Relaxed structures from a DFT study of the reaction O-SiHMe2* + H → O-SiMe2* + H2 (hydrogen abstraction by a radical; following O-H* + SiH2Me2 → O-SiHMe2* + H2; the grafted Si is bonded to one O of the surface) on α-cristobalite SiO2(101) with 4.9 single silanols per nm²

They can include metastable forms, forms that only their symmetry keeps from distorting, and reference structures, such as a clean host or a free molecule. Many lattices were held, and may come from another functional. Learned potentials proposed many of the starting structures, and made any amorphous part.

A slab (2 C, 22 H, 64 O and 33 Si atoms), relaxed in r2SCAN+rVV10 with the first 40 atoms held:
121
Lattice="12.8567 0 0 -2.0524 12.6918 0 0 0 25" pbc="T T F"
H 7.08 2.814 6
H 3.353 5.987 6
H -0.375 9.16 6
H 8.755 12.333 6
H 1.73 0.184 6.474
H 10.859 3.357 6.474
H 7.132 6.53 6.474
H 3.405 9.703 6.474
O 5.86 1.102 7.332
O 2.133 4.275 7.332
O 11.262 7.448 7.332
O 7.535 10.621 7.332
Si 6.589 2.542 7.355
Si 2.862 5.715 7.355
Si -0.866 8.888 7.355
Si 8.264 12.061 7.355
Si 2.254 0.295 7.843
O 9.267 0.518 7.774
Si 11.383 3.467 7.843
O 5.539 3.691 7.774
Si 7.656 6.64 7.843
O 1.812 6.864 7.774
Si 3.929 9.813 7.843
O 10.941 10.037 7.774
O 0 2.816 7.898
O 9.129 5.989 7.898
O 5.402 9.162 7.898
O 1.675 12.335 7.898
Si 5.232 0.017 8.345
O 2.383 1.84 8.29
Si 1.505 3.19 8.345
O 11.512 5.013 8.29
Si 10.634 6.363 8.345
O 7.785 8.186 8.29
Si 6.907 9.536 8.345
O 4.058 11.358 8.29
O 7.806 2.577 8.414
O 4.078 5.75 8.414
O 0.351 8.923 8.414
O 9.481 12.096 8.414
Si 10.775 11.238 8.848
Si 9.109 1.721 8.852
O 10.41 2.678 8.865
Si 5.379 4.893 8.855
O 6.682 5.848 8.866
Si 1.649 8.065 8.854
O 2.953 9.02 8.867
O -0.772 12.187 8.868
O 5.253 0.619 9.845
O 1.535 3.831 9.823
O 10.67 7.009 9.82
O 6.93 10.174 9.825
O 10.519 10.668 10.336
O 8.934 1.156 10.355
O 5.19 4.33 10.359
O 1.447 7.497 10.355
O 0.13 2.115 11.228
O 9.208 5.327 11.204
O 5.462 8.511 11.229
Si 4.616 0.382 11.309
Si 0.874 3.554 11.263
Si 9.991 6.744 11.253
Si 6.259 9.925 11.266
O 1.752 11.671 11.314
O 3.61 1.606 11.637
O -0.173 4.736 11.604
O 8.965 7.942 11.589
O 5.252 11.137 11.607
Si 9.416 1.369 11.888
Si 5.67 4.54 11.895
Si 1.915 7.679 11.895
Si 11.037 10.832 11.858
O -0.353 10.175 11.988
O 10.889 0.758 12.133
O 7.144 3.932 12.133
O 3.395 7.08 12.121
O 9.531 2.935 12.274
O 5.779 6.106 12.283
O 2.01 9.232 12.33
O -1.666 12.385 12.283
O 5.775 0.392 12.436
Si 12.444 1.095 12.377
O 2.036 3.596 12.388
Si 8.691 4.309 12.364
O 11.148 6.748 12.386
Si 4.935 7.48 12.371
O 7.419 9.921 12.392
Si 1.155 10.606 12.379
Si -0.399 5.867 12.743
Si 8.734 9.052 12.748
O 8.361 0.597 12.83
Si 3.361 2.745 12.761
O 4.626 3.75 12.846
O 0.878 6.858 12.833
O 10.007 10.051 12.834
Si 5.073 12.248 12.781
O -0.173 1.795 13.831
O 8.916 5.032 13.812
O 5.114 8.191 13.829
O 1.24 11.267 13.847
H 0.736 1.759 14.166
O 2.993 2.059 14.192
H 9.817 4.976 14.164
O -0.752 5.153 14.164
H 6.014 8.2 14.186
O 8.408 8.313 14.16
H 4.808 10.581 14.238
O 4.949 11.535 14.227
H -0.407 4.262 14.306
H 8.695 7.395 14.252
H 3.474 1.264 14.447
H -0.051 8.559 14.79
H -1.302 9.799 14.956
C -0.365 9.428 15.378
Si 0.969 10.719 15.397
H 2.927 9.225 15.501
C 2.551 10.062 16.1
H 3.322 10.835 16.131
H 0.531 11.927 16.148
H -0.57 9.079 16.395
H 2.397 9.696 17.12

A slab (2 C, 22 H, 64 O and 33 Si atoms), relaxed in r2SCAN+rVV10 with the first 40 atoms held:
121
Lattice="12.8567 0 0 -2.0524 12.6918 0 0 0 25" pbc="T T F"
H 7.08 2.814 6
H 3.353 5.987 6
H -0.375 9.16 6
H 8.755 12.333 6
H 1.73 0.184 6.474
H 10.859 3.357 6.474
H 7.132 6.53 6.474
H 3.405 9.703 6.474
O 5.86 1.102 7.332
O 2.133 4.275 7.332
O 11.262 7.448 7.332
O 7.535 10.621 7.332
Si 6.589 2.542 7.355
Si 2.862 5.715 7.355
Si -0.866 8.888 7.355
Si 8.264 12.061 7.355
Si 2.254 0.295 7.843
O 9.267 0.518 7.774
Si 11.383 3.467 7.843
O 5.539 3.691 7.774
Si 7.656 6.64 7.843
O 1.812 6.864 7.774
Si 3.929 9.813 7.843
O 10.941 10.037 7.774
O 0 2.816 7.898
O 9.129 5.989 7.898
O 5.402 9.162 7.898
O 1.675 12.335 7.898
Si 5.232 0.017 8.345
O 2.383 1.84 8.29
Si 1.505 3.19 8.345
O 11.512 5.013 8.29
Si 10.634 6.363 8.345
O 7.785 8.186 8.29
Si 6.907 9.536 8.345
O 4.058 11.358 8.29
O 7.806 2.577 8.414
O 4.078 5.75 8.414
O 0.351 8.923 8.414
O 9.481 12.096 8.414
Si 10.775 11.237 8.849
Si 9.108 1.72 8.853
O 10.409 2.677 8.865
Si 5.38 4.894 8.853
O 6.682 5.849 8.865
Si 1.65 8.065 8.853
O 2.953 9.021 8.866
O -0.773 12.187 8.868
O 5.252 0.625 9.843
O 1.531 3.823 9.828
O 10.666 7.01 9.82
O 6.93 10.182 9.821
O 10.52 10.662 10.336
O 8.929 1.151 10.353
O 5.194 4.331 10.356
O 1.459 7.485 10.35
O 0.105 2.128 11.24
O 9.209 5.328 11.211
O 5.455 8.522 11.22
Si 4.601 0.399 11.302
Si 0.864 3.559 11.269
Si 9.987 6.749 11.254
Si 6.253 9.934 11.259
O 1.723 11.697 11.3
O 3.61 1.636 11.624
O -0.169 4.756 11.605
O 8.956 7.944 11.59
O 5.241 11.143 11.6
Si 9.404 1.362 11.889
Si 5.674 4.553 11.889
Si 1.923 7.692 11.889
Si 11.033 10.83 11.86
O -0.357 10.174 11.996
O 10.876 0.748 12.138
O 7.143 3.937 12.139
O 3.4 7.094 12.14
O 9.523 2.929 12.269
O 5.79 6.12 12.268
O 2.023 9.254 12.283
O -1.673 12.387 12.27
O 5.756 0.401 12.436
Si 12.43 1.091 12.379
O 2.02 3.594 12.403
Si 8.693 4.307 12.368
O 11.144 6.761 12.386
Si 4.944 7.491 12.368
O 7.412 9.934 12.387
Si 1.153 10.616 12.365
Si -0.396 5.891 12.741
Si 8.724 9.059 12.744
O 8.343 0.593 12.829
Si 3.363 2.767 12.758
O 4.62 3.779 12.841
O 0.878 6.885 12.829
O 10.002 10.048 12.834
Si 5.049 12.249 12.776
O -0.185 1.776 13.84
O 8.925 5.02 13.818
O 5.159 8.203 13.824
O 1.256 11.267 13.831
H 0.719 1.718 14.182
O 3.032 2.076 14.196
H 9.829 4.97 14.162
O -0.746 5.18 14.165
H 6.067 8.184 14.163
O 8.37 8.322 14.153
H 4.917 10.558 14.222
O 4.88 11.523 14.214
H -0.372 4.305 14.327
H 8.696 7.421 14.273
H 3.628 1.382 14.499
H 1.364 8.362 15.107
H 2.965 9.094 15.268
Si 1.177 10.808 15.423
C 1.936 9.128 15.639
H -0.263 10.765 15.792
H 3.061 12.281 16.006
H 3.56 0.376 16.408
C 2.053 12.119 16.402
H 1.951 8.851 16.698
H 2.153 11.813 17.448

A slab (2 C, 22 H, 64 O and 33 Si atoms), relaxed in r2SCAN+rVV10 with the first 40 atoms held:
121
Lattice="12.8567 0 0 -2.0524 12.6918 0 0 0 25" pbc="T T F"
H 7.08 2.814 6
H 3.353 5.987 6
H -0.375 9.16 6
H 8.755 12.333 6
H 1.73 0.184 6.474
H 10.859 3.357 6.474
H 7.132 6.53 6.474
H 3.405 9.703 6.474
O 5.86 1.102 7.332
O 2.133 4.275 7.332
O 11.262 7.448 7.332
O 7.535 10.621 7.332
Si 6.589 2.542 7.355
Si 2.862 5.715 7.355
Si -0.866 8.888 7.355
Si 8.264 12.061 7.355
Si 2.254 0.295 7.843
O 9.267 0.518 7.774
Si 11.383 3.467 7.843
O 5.539 3.691 7.774
Si 7.656 6.64 7.843
O 1.812 6.864 7.774
Si 3.929 9.813 7.843
O 10.941 10.037 7.774
O 0 2.816 7.898
O 9.129 5.989 7.898
O 5.402 9.162 7.898
O 1.675 12.335 7.898
Si 5.232 0.017 8.345
O 2.383 1.84 8.29
Si 1.505 3.19 8.345
O 11.512 5.013 8.29
Si 10.634 6.363 8.345
O 7.785 8.186 8.29
Si 6.907 9.536 8.345
O 4.058 11.358 8.29
O 7.806 2.577 8.414
O 4.078 5.75 8.414
O 0.351 8.923 8.414
O 9.481 12.096 8.414
Si 10.776 11.238 8.85
Si 9.108 1.72 8.853
O 10.409 2.677 8.865
Si 5.379 4.893 8.853
O 6.682 5.848 8.865
Si 1.65 8.065 8.853
O 2.953 9.02 8.867
O -0.773 12.188 8.868
O 5.257 0.634 9.838
O 1.53 3.827 9.826
O 10.67 7.01 9.82
O 6.921 10.18 9.824
O 1.451 7.484 10.349
O 10.528 10.663 10.339
O 8.933 1.152 10.355
O 5.191 4.327 10.356
O 0.111 2.127 11.238
O 9.211 5.329 11.206
O 5.467 8.513 11.234
Si 4.607 0.395 11.294
Si 0.867 3.56 11.267
Si 9.99 6.749 11.252
Si 6.257 9.929 11.269
O 1.736 11.687 11.271
O 3.602 1.619 11.625
O -0.168 4.753 11.608
O 8.962 7.945 11.586
O 5.243 11.133 11.625
Si 9.408 1.366 11.891
Si 5.673 4.542 11.89
Si 1.924 7.683 11.886
Si 11.04 10.832 11.864
O -0.347 10.185 12.007
O 10.879 0.752 12.145
O 7.145 3.93 12.132
O 3.4 7.08 12.123
O 9.529 2.933 12.271
O 5.786 6.107 12.275
O 2.028 9.246 12.282
Si 1.172 10.616 12.348
O -1.67 12.389 12.277
O 5.759 0.396 12.428
Si 12.434 1.095 12.38
O 2.027 3.596 12.395
Si 8.693 4.309 12.363
O 11.146 6.76 12.386
Si 4.94 7.479 12.374
O 7.426 9.934 12.387
Si -0.395 5.889 12.743
Si 8.734 9.056 12.746
O 8.346 0.6 12.832
Si 3.361 2.754 12.755
O 4.625 3.756 12.841
O 0.879 6.883 12.832
O 10.014 10.046 12.839
Si 5.054 12.253 12.788
O -0.175 1.783 13.84
O 8.918 5.029 13.812
O 5.126 8.179 13.834
O 1.314 11.281 13.811
H 0.742 1.761 14.153
O 3.006 2.063 14.189
H 9.822 4.982 14.158
O -0.752 5.182 14.168
H 8.674 7.393 14.244
H 6.03 8.207 14.178
O 8.393 8.313 14.154
O 4.909 11.568 14.246
H -0.375 4.31 14.336
H 4.724 10.622 14.281
H 3.532 1.303 14.461
H -0.27 8.916 15.057
H 2.58 9.777 15.434
Si 1.411 10.693 15.361
H -1.029 10.404 15.635
C -0.148 9.763 15.74
H 4.653 -0.001 16.175
H 2.894 0.169 16.418
C 1.684 12.163 16.459
H -0.139 9.366 16.76
H 1.801 11.856 17.502

A slab (2 C, 22 H, 64 O and 33 Si atoms), relaxed in r2SCAN+rVV10 with the first 40 atoms held:
121
Lattice="12.8567 0 0 -2.0524 12.6918 0 0 0 25" pbc="T T F"
H 7.08 2.814 6
H 3.353 5.987 6
H -0.375 9.16 6
H 8.755 12.333 6
H 1.73 0.184 6.474
H 10.859 3.357 6.474
H 7.132 6.53 6.474
H 3.405 9.703 6.474
O 5.86 1.102 7.332
O 2.133 4.275 7.332
O 11.262 7.448 7.332
O 7.535 10.621 7.332
Si 6.589 2.542 7.355
Si 2.862 5.715 7.355
Si -0.866 8.888 7.355
Si 8.264 12.061 7.355
Si 2.254 0.294 7.843
O 9.266 0.518 7.774
Si 11.383 3.467 7.843
O 5.539 3.691 7.774
Si 7.656 6.64 7.843
O 1.812 6.864 7.774
Si 3.929 9.813 7.843
O 10.942 10.037 7.774
O 0 2.816 7.898
O 9.129 5.989 7.898
O 5.402 9.162 7.898
O 1.675 12.335 7.898
Si 5.232 0.017 8.345
O 2.383 1.84 8.29
Si 1.505 3.19 8.345
O 11.512 5.013 8.29
Si 10.634 6.363 8.345
O 7.785 8.186 8.29
Si 6.907 9.536 8.345
O 4.058 11.358 8.29
O 7.806 2.577 8.414
O 4.078 5.75 8.414
O 0.351 8.923 8.414
O 9.48 12.096 8.414
Si 10.775 11.238 8.848
Si 9.109 1.72 8.853
O 10.41 2.678 8.865
Si 5.379 4.893 8.855
O 6.682 5.848 8.865
Si 1.649 8.065 8.854
O 2.953 9.02 8.867
O -0.773 12.187 8.868
O 5.251 0.621 9.845
O 1.533 3.831 9.824
O 10.671 7.013 9.819
O 6.928 10.177 9.824
O 10.523 10.664 10.336
O 8.937 1.153 10.354
O 5.193 4.33 10.359
O 1.448 7.495 10.354
O 0.13 2.119 11.236
O 9.214 5.329 11.202
O 5.465 8.515 11.233
Si 4.616 0.386 11.31
Si 0.876 3.557 11.267
Si 9.994 6.748 11.252
Si 6.261 9.929 11.267
O 1.751 11.675 11.313
O 3.613 1.611 11.643
O -0.168 4.742 11.61
O 8.966 7.944 11.589
O 5.253 11.14 11.612
Si 9.421 1.369 11.886
Si 5.678 4.543 11.892
Si 1.921 7.68 11.892
Si 11.042 10.829 11.857
O -0.348 10.172 11.991
O 10.893 0.754 12.132
O 7.152 3.934 12.131
O 3.399 7.077 12.116
O 9.54 2.936 12.265
O 5.787 6.109 12.278
O 2.02 9.235 12.321
O -1.66 12.383 12.277
O 5.776 0.394 12.435
Si 12.448 1.092 12.379
O 2.041 3.601 12.389
Si 8.7 4.31 12.361
O 11.151 6.757 12.383
Si 4.938 7.48 12.37
O 7.424 9.928 12.39
Si 1.161 10.606 12.377
Si -0.396 5.878 12.744
Si 8.736 9.055 12.747
O 8.364 0.604 12.83
Si 3.368 2.755 12.764
O 4.635 3.755 12.846
O 0.883 6.867 12.835
O 10.013 10.05 12.835
Si 5.076 12.255 12.783
O -0.169 1.78 13.837
O 8.928 5.028 13.81
O 5.109 8.183 13.833
O 1.252 11.261 13.846
H 0.739 1.741 14.173
O 2.997 2.082 14.201
H 9.831 4.976 14.157
O -0.757 5.172 14.168
H 6.01 8.213 14.185
O 8.406 8.319 14.16
O 4.963 11.551 14.235
H -0.382 4.3 14.337
H 8.699 7.404 14.259
H 4.758 10.609 14.255
H 3.525 1.336 14.505
H -0.088 8.602 14.843
H -1.314 9.867 15.004
C -0.38 9.485 15.423
Si 0.977 10.751 15.406
H 2.925 9.243 15.513
C 2.551 10.079 16.115
H 0.565 11.981 16.135
H 3.328 10.845 16.16
H -0.581 9.154 16.447
H 2.386 9.705 17.131

A slab (2 C, 23 H, 64 O and 33 Si atoms, net moment 1 μB), relaxed in r2SCAN+rVV10 with the first 40 atoms held:
122
Lattice="12.8567 0 0 -2.0524 12.6918 0 0 0 25" pbc="T T F"
H 7.08 2.814 6
H 3.353 5.987 6
H -0.375 9.16 6
H 8.755 12.333 6
H 1.73 0.184 6.474
H 10.859 3.357 6.474
H 7.132 6.53 6.474
H 3.405 9.703 6.474
O 5.86 1.102 7.332
O 2.133 4.275 7.332
O 11.262 7.448 7.332
O 7.535 10.621 7.332
Si 6.589 2.542 7.355
Si 2.862 5.715 7.355
Si -0.866 8.888 7.355
Si 8.264 12.061 7.355
Si 2.254 0.294 7.843
O 9.266 0.518 7.774
Si 11.383 3.467 7.843
O 5.539 3.691 7.774
Si 7.656 6.64 7.843
O 1.812 6.864 7.774
Si 3.929 9.813 7.843
O 10.942 10.037 7.774
O 0 2.816 7.898
O 9.129 5.989 7.898
O 5.402 9.162 7.898
O 1.675 12.335 7.898
Si 5.232 0.017 8.345
O 2.383 1.84 8.29
Si 1.505 3.19 8.345
O 11.512 5.013 8.29
Si 10.634 6.363 8.345
O 7.785 8.186 8.29
Si 6.907 9.536 8.345
O 4.058 11.358 8.29
O 7.806 2.577 8.414
O 4.078 5.75 8.414
O 0.351 8.923 8.414
O 9.48 12.096 8.414
Si 10.775 11.239 8.85
Si 9.108 1.72 8.852
O 10.41 2.676 8.865
Si 5.379 4.894 8.854
O 6.682 5.848 8.865
Si 1.649 8.065 8.853
O 2.953 9.02 8.867
O -0.772 12.188 8.868
O 5.249 0.62 9.846
O 1.537 3.829 9.825
O 10.674 7.012 9.819
O 6.929 10.176 9.824
O 10.527 10.67 10.34
O 8.925 1.153 10.352
O 5.195 4.331 10.359
O 1.445 7.488 10.351
O 0.136 2.112 11.231
O 9.221 5.324 11.202
O 5.468 8.512 11.232
Si 4.619 0.386 11.313
Si 0.882 3.551 11.267
Si 10 6.743 11.253
Si 6.264 9.925 11.269
O 1.755 11.675 11.321
O 3.616 1.61 11.649
O -0.166 4.734 11.607
O 8.972 7.938 11.592
O 5.255 11.135 11.617
Si 9.419 1.364 11.882
Si 5.682 4.543 11.891
Si 1.923 7.672 11.887
Si 11.044 10.832 11.863
O -0.346 10.176 12
O 10.892 0.746 12.107
O 7.156 3.932 12.127
O 3.403 7.07 12.106
O 9.542 2.93 12.266
O 5.794 6.108 12.279
O 2.023 9.227 12.31
O -1.661 12.384 12.294
O 5.783 0.396 12.435
Si 12.442 1.091 12.374
O 2.043 3.595 12.392
Si 8.704 4.305 12.36
O 11.158 6.749 12.384
Si 4.939 7.476 12.368
O 7.429 9.921 12.391
Si 1.168 10.599 12.379
Si -0.39 5.868 12.743
Si 8.741 9.05 12.749
O 8.37 0.596 12.832
Si 3.372 2.754 12.771
O 4.639 3.757 12.845
O 0.889 6.856 12.832
O 10.016 10.046 12.837
Si 5.079 12.251 12.786
O -0.205 1.797 13.829
O 8.93 5.024 13.809
O 5.102 8.182 13.83
O 1.281 11.237 13.857
H 0.671 1.701 14.228
O 3.015 2.09 14.213
H 9.834 4.972 14.157
O -0.747 5.156 14.165
H 6.001 8.205 14.189
O 8.414 8.313 14.163
O 4.959 11.55 14.239
H -0.394 4.269 14.313
H 8.697 7.393 14.254
H 4.765 10.606 14.259
H 3.563 1.368 14.534
H 0.09 8.544 14.884
H -1.257 9.696 14.942
C -0.317 9.411 15.421
Si 0.938 10.792 15.424
H 2.945 9.408 15.723
H 3.27 11.075 16.24
C 2.526 10.275 16.251
H -0.539 9.096 16.445
H 1.191 0.74 16.545
H 0.688 1.266 16.712
H 2.345 9.983 17.288

A slab (2 C, 21 H, 64 O and 33 Si atoms, net moment 1 μB), relaxed in r2SCAN+rVV10 with the first 40 atoms held:
120
Lattice="12.8567 0 0 -2.0524 12.6918 0 0 0 25" pbc="T T F"
H 7.08 2.814 6
H 3.353 5.987 6
H -0.375 9.16 6
H 8.755 12.333 6
H 1.73 0.184 6.474
H 10.859 3.357 6.474
H 7.132 6.53 6.474
H 3.405 9.703 6.474
O 5.86 1.102 7.332
O 2.133 4.275 7.332
O 11.262 7.448 7.332
O 7.535 10.621 7.332
Si 6.589 2.542 7.355
Si 2.862 5.715 7.355
Si -0.866 8.888 7.355
Si 8.264 12.061 7.355
Si 2.254 0.294 7.843
O 9.266 0.518 7.774
Si 11.383 3.467 7.843
O 5.539 3.691 7.774
Si 7.656 6.64 7.843
O 1.812 6.864 7.774
Si 3.929 9.813 7.843
O 10.942 10.037 7.774
O 0 2.816 7.898
O 9.129 5.989 7.898
O 5.402 9.162 7.898
O 1.675 12.335 7.898
Si 5.232 0.017 8.345
O 2.383 1.84 8.29
Si 1.505 3.19 8.345
O 11.512 5.013 8.29
Si 10.634 6.363 8.345
O 7.785 8.186 8.29
Si 6.907 9.536 8.345
O 4.058 11.358 8.29
O 7.806 2.577 8.414
O 4.078 5.75 8.414
O 0.351 8.923 8.414
O 9.48 12.096 8.414
Si 1.65 8.064 8.847
Si 9.098 1.716 8.855
O 10.408 2.664 8.872
Si 5.382 4.897 8.858
O 6.683 5.852 8.864
O 2.952 9.023 8.867
Si 10.783 11.237 8.862
O -0.774 12.197 8.863
O 5.235 0.661 9.83
O 1.473 3.803 9.835
O 10.654 7.009 9.822
O 6.995 10.211 9.8
O 8.823 1.133 10.343
O 1.458 7.465 10.335
O 5.218 4.377 10.381
O 10.642 10.665 10.371
O 5.515 8.485 11.108
Si 6.299 9.896 11.202
Si 4.534 0.482 11.268
Si 0.869 3.635 11.326
O 9.318 5.288 11.278
Si 10.025 6.748 11.282
O 1.651 11.783 11.266
O 0.095 2.22 11.449
O 5.213 11.069 11.498
O 3.62 1.736 11.645
O -0.132 4.866 11.643
O 8.954 7.922 11.613
Si 9.377 1.284 11.859
Si 5.718 4.594 11.913
Si 1.945 7.721 11.854
Si 11.068 10.889 11.925
O 10.841 0.64 11.952
O 7.188 3.985 12.145
O 3.432 7.137 12.102
O 2.084 9.309 12.146
O 9.478 2.826 12.301
O 5.825 6.165 12.321
Si 4.974 7.525 12.305
O -0.313 10.293 12.253
O -1.696 12.448 12.31
O 5.736 0.397 12.379
O 2.103 3.752 12.362
Si 8.752 4.267 12.415
O 11.185 6.852 12.4
O 7.408 9.935 12.37
Si 1.243 10.668 12.37
Si 12.32 1.104 12.453
Si 4.996 12.21 12.595
Si 8.737 9.067 12.741
O 8.342 0.43 12.828
Si 3.38 2.866 12.801
Si -0.359 5.984 12.802
O 10.002 10.065 12.829
O 4.684 3.825 12.875
O 0.919 6.991 12.858
O 5.185 8.406 13.697
O 1.719 11.254 13.815
O 9.001 4.927 13.879
H 4.829 10.275 13.887
O 12.162 1.617 13.967
O 4.513 11.222 13.96
H 6.066 8.296 14.099
O 3.133 2.125 14.211
H 9.913 4.892 14.213
O -0.731 5.334 14.238
O 8.335 8.384 14.166
H 0 2.154 14.411
H 8.754 7.545 14.396
H -0.11 4.683 14.637
H 2.427 2.511 14.779
Si 2.937 11.296 14.883
H 5.217 1.039 15.114
H 2.994 8.858 15.237
C 5.111 0.185 15.785
C 3.012 9.749 15.868
H 4.191 0.354 16.353
H 5.953 0.162 16.484
H 2.132 9.711 16.519
H 3.901 9.706 16.504

A slab (2 C, 21 H, 64 O and 33 Si atoms, net moment 1 μB), relaxed in r2SCAN+rVV10 with the first 40 atoms held:
120
Lattice="12.8567 0 0 -2.0524 12.6918 0 0 0 25" pbc="T T F"
H 7.08 2.814 6
H 3.353 5.987 6
H -0.375 9.16 6
H 8.755 12.333 6
H 1.73 0.184 6.474
H 10.859 3.357 6.474
H 7.132 6.53 6.474
H 3.405 9.703 6.474
O 5.86 1.102 7.332
O 2.133 4.275 7.332
O 11.262 7.448 7.332
O 7.535 10.621 7.332
Si 6.589 2.542 7.355
Si 2.862 5.715 7.355
Si -0.866 8.888 7.355
Si 8.264 12.061 7.355
Si 2.254 0.294 7.843
O 9.266 0.518 7.774
Si 11.383 3.467 7.843
O 5.539 3.691 7.774
Si 7.656 6.64 7.843
O 1.812 6.864 7.774
Si 3.929 9.813 7.843
O 10.942 10.037 7.774
O 0 2.816 7.898
O 9.129 5.989 7.898
O 5.402 9.162 7.898
O 1.675 12.335 7.898
Si 5.232 0.017 8.345
O 2.383 1.84 8.29
Si 1.505 3.19 8.345
O 11.512 5.013 8.29
Si 10.634 6.363 8.345
O 7.785 8.186 8.29
Si 6.907 9.536 8.345
O 4.058 11.358 8.29
O 7.806 2.577 8.414
O 4.078 5.75 8.414
O 0.351 8.923 8.414
O 9.48 12.096 8.414
Si 10.775 11.239 8.848
Si 9.108 1.72 8.854
O 10.409 2.676 8.864
Si 5.372 4.888 8.864
O 6.68 5.839 8.869
Si 1.652 8.072 8.865
O 2.96 9.019 8.863
O -0.774 12.191 8.869
O 5.313 0.656 9.821
O 1.523 3.835 9.819
O 10.648 6.972 9.842
O 6.931 10.164 9.826
O 10.529 10.676 10.341
O 8.939 1.144 10.355
O 5.13 4.322 10.369
O 1.458 7.599 10.401
O 1.764 11.633 11.14
Si 4.624 0.342 11.233
O -0.024 2.216 11.22
Si 0.804 3.614 11.237
O 9.131 5.353 11.272
Si 9.969 6.743 11.288
O 5.534 8.442 11.252
Si 6.267 9.892 11.266
O 3.561 1.534 11.53
O -0.154 4.859 11.563
O 8.988 7.987 11.608
O 5.214 11.079 11.582
Si 9.36 1.363 11.905
Si 5.597 4.478 11.917
Si 11.019 10.884 11.866
Si 1.902 7.803 11.953
O -0.36 10.27 12.048
O 7.076 3.88 12.115
O 10.835 0.766 12.216
O 3.375 7.198 12.185
O -1.688 12.459 12.241
O 9.466 2.929 12.288
Si 1.153 10.727 12.343
O 5.725 0.334 12.413
Si 12.389 1.143 12.357
O 1.985 3.544 12.356
Si 8.613 4.298 12.397
O 5.657 6.024 12.37
O 11.112 6.731 12.437
Si 4.94 7.474 12.423
O 1.99 9.353 12.441
O 7.424 9.963 12.392
Si 3.287 2.658 12.636
O 8.296 0.563 12.813
Si -0.375 5.929 12.769
Si 8.738 9.097 12.764
Si 5.031 12.185 12.758
O 4.573 3.593 12.864
O 0.845 6.985 12.864
O 10 10.116 12.855
O 1.261 11.655 13.677
O 0.033 1.757 13.818
O 8.766 4.976 13.869
O 5.192 8.206 13.858
O 2.688 1.698 13.97
H 1.657 1.799 13.996
H -0.347 2.611 14.111
O -0.53 5.026 14.117
H 6.103 8.183 14.193
O 8.379 8.382 14.18
H 4.87 10.494 14.205
O 4.879 11.461 14.195
H 9.566 4.75 14.367
H 8.794 7.532 14.376
Si 3.161 0.153 14.773
H 5.415 1.125 14.934
H -0.304 5.415 14.979
H -1.227 12.262 15.299
C 4.722 0.617 15.607
C -0.326 12.504 15.867
H 3.186 12.428 15.998
H 4.493 1.295 16.436
H 1.503 0.657 16.524
H -0.084 11.638 16.494

A slab (2 C, 21 H, 64 O and 33 Si atoms, net moment 1 μB), relaxed in r2SCAN+rVV10 with the first 40 atoms held:
120
Lattice="12.8567 0 0 -2.0524 12.6918 0 0 0 25" pbc="T T F"
H 7.08 2.814 6
H 3.353 5.987 6
H -0.375 9.16 6
H 8.755 12.333 6
H 1.73 0.184 6.474
H 10.859 3.357 6.474
H 7.132 6.53 6.474
H 3.405 9.703 6.474
O 5.86 1.102 7.332
O 2.133 4.275 7.332
O 11.262 7.448 7.332
O 7.535 10.621 7.332
Si 6.589 2.542 7.355
Si 2.862 5.715 7.355
Si -0.866 8.888 7.355
Si 8.264 12.061 7.355
Si 2.254 0.294 7.843
O 9.266 0.518 7.774
Si 11.383 3.467 7.843
O 5.539 3.691 7.774
Si 7.656 6.64 7.843
O 1.812 6.864 7.774
Si 3.929 9.813 7.843
O 10.942 10.037 7.774
O 0 2.816 7.898
O 9.129 5.989 7.898
O 5.402 9.162 7.898
O 1.675 12.335 7.898
Si 5.232 0.017 8.345
O 2.383 1.84 8.29
Si 1.505 3.19 8.345
O 11.512 5.013 8.29
Si 10.634 6.363 8.345
O 7.785 8.186 8.29
Si 6.907 9.536 8.345
O 4.058 11.358 8.29
O 7.806 2.577 8.414
O 4.078 5.75 8.414
O 0.351 8.923 8.414
O 9.48 12.096 8.414
Si 10.775 11.239 8.847
Si 9.108 1.719 8.854
O 10.409 2.676 8.864
Si 5.373 4.888 8.864
O 6.68 5.839 8.869
Si 1.652 8.072 8.865
O 2.96 9.019 8.863
O -0.774 12.191 8.869
O 5.313 0.656 9.821
O 1.525 3.836 9.819
O 10.645 6.971 9.843
O 6.93 10.165 9.826
O 10.528 10.677 10.341
O 8.939 1.138 10.352
O 5.132 4.322 10.37
O 1.457 7.599 10.402
O 1.766 11.633 11.142
Si 4.626 0.342 11.233
O -0.024 2.218 11.217
Si 0.805 3.615 11.235
O 9.127 5.358 11.279
Si 9.968 6.746 11.292
O 5.533 8.444 11.253
Si 6.265 9.894 11.266
O 3.561 1.535 11.528
O -0.152 4.86 11.561
O 8.991 7.993 11.613
O 5.212 11.081 11.582
Si 9.362 1.361 11.9
Si 5.599 4.479 11.918
Si 11.019 10.887 11.865
Si 1.9 7.802 11.954
O -0.36 10.27 12.046
O 7.077 3.881 12.119
O 10.837 0.764 12.212
O 3.374 7.198 12.185
O -1.684 12.463 12.238
O 9.468 2.928 12.276
Si 1.153 10.727 12.344
O 5.725 0.337 12.414
Si 12.389 1.145 12.354
O 1.985 3.543 12.355
Si 8.614 4.296 12.4
O 5.657 6.025 12.369
O 11.113 6.732 12.439
Si 4.94 7.475 12.424
O 1.988 9.352 12.443
O 7.422 9.968 12.391
Si 3.288 2.659 12.634
O 8.298 0.563 12.811
Si -0.376 5.927 12.769
Si 8.738 9.106 12.766
Si 5.031 12.187 12.758
O 4.572 3.595 12.863
O 0.844 6.983 12.865
O 10 10.124 12.856
O 1.257 11.655 13.678
O 0.032 1.761 13.815
O 8.77 4.956 13.878
O 5.191 8.208 13.858
O 2.691 1.7 13.97
H 1.66 1.803 13.996
H -0.35 2.615 14.105
O -0.526 5.007 14.107
H 6.1 8.181 14.196
O 8.372 8.4 14.184
H 4.878 10.496 14.206
O 4.878 11.463 14.194
H 9.587 4.755 14.358
H 8.818 7.574 14.412
Si 3.156 0.152 14.774
H 5.415 1.115 14.944
H -0.382 5.405 14.983
H -1.233 12.258 15.292
C 4.718 0.605 15.612
C -0.337 12.511 15.862
H 3.177 12.41 15.996
H 4.492 1.276 16.447
H 1.484 0.673 16.506
H -0.097 11.656 16.504
